Relaxed surfaces of ZnHgAg2F4 (I-42m)

Miller indices refer to the conventional cell with roughly a = 6.0 Å, c = 7.9 Å. A slab's termination, or an adsorbate's site, needn't be the most stable one. Unless it was free, the lattice is the bulk crystal's, which may come from another functional.

A (213) slab (12 Ag, 24 F, 6 Hg and 6 Zn atoms), relaxed in r2SCAN with the first 20 atoms held:
48
Lattice="5.7148 0 0 -2.4831 13.1999 0 0 0 26.5473" pbc="T T F"
Hg -0.986 11.434 11.093
F -0.277 5.534 11.561
Ag 1.871 9.336 11.554
F 2.842 7.189 11.797
F 1.966 2.827 11.969
Zn -0.986 7.237 12.015
Ag 1.871 5.138 12.476
F 5.438 0.198 12.734
Hg 4.729 3.04 12.938
Ag 1.871 0.941 13.399
F 2.955 10.339 13.406
F 0.359 11.994 13.642
F -0.517 7.632 13.814
Zn 2.246 12.042 13.86
Ag -0.612 9.944 14.321
F 2.955 5.004 14.578
Hg 2.246 7.845 14.782
Ag -0.612 5.746 15.243
F 2.955 1.944 15.25
F 0.359 3.6 15.486
F 0.63 10.741 7.741
F 3.287 12.382 7.946
Zn 2.379 10.839 8.505
F 3.299 9.228 8.807
Ag -0.276 12.712 8.751
Ag -0.164 8.88 8.89
F 0.67 2.293 9.193
Hg 1.43 6.774 9.322
F 3.484 1.321 9.582
F 2.815 4.536 9.801
Zn 2.301 2.717 10.075
Ag 4.99 3.708 10.22
Ag 5.541 0.292 10.283
F 1.747 11.311 10.319
F -0.468 8.943 11.367
Ag 5.427 1.405 15.725
F 2.13 12.474 15.72
Zn 2.278 3.663 15.812
F 0.812 10.018 16.133
Hg -0.725 12.513 16.235
Ag 3.113 10.371 16.625
F 0.613 6.503 17.028
F -1.301 8.57 17.205
Ag 3.121 6.671 17.27
Zn 0.57 8.426 17.282
F 2.975 4.407 17.383
Hg 5.097 2.546 18.285
F 2.045 8.769 18.339
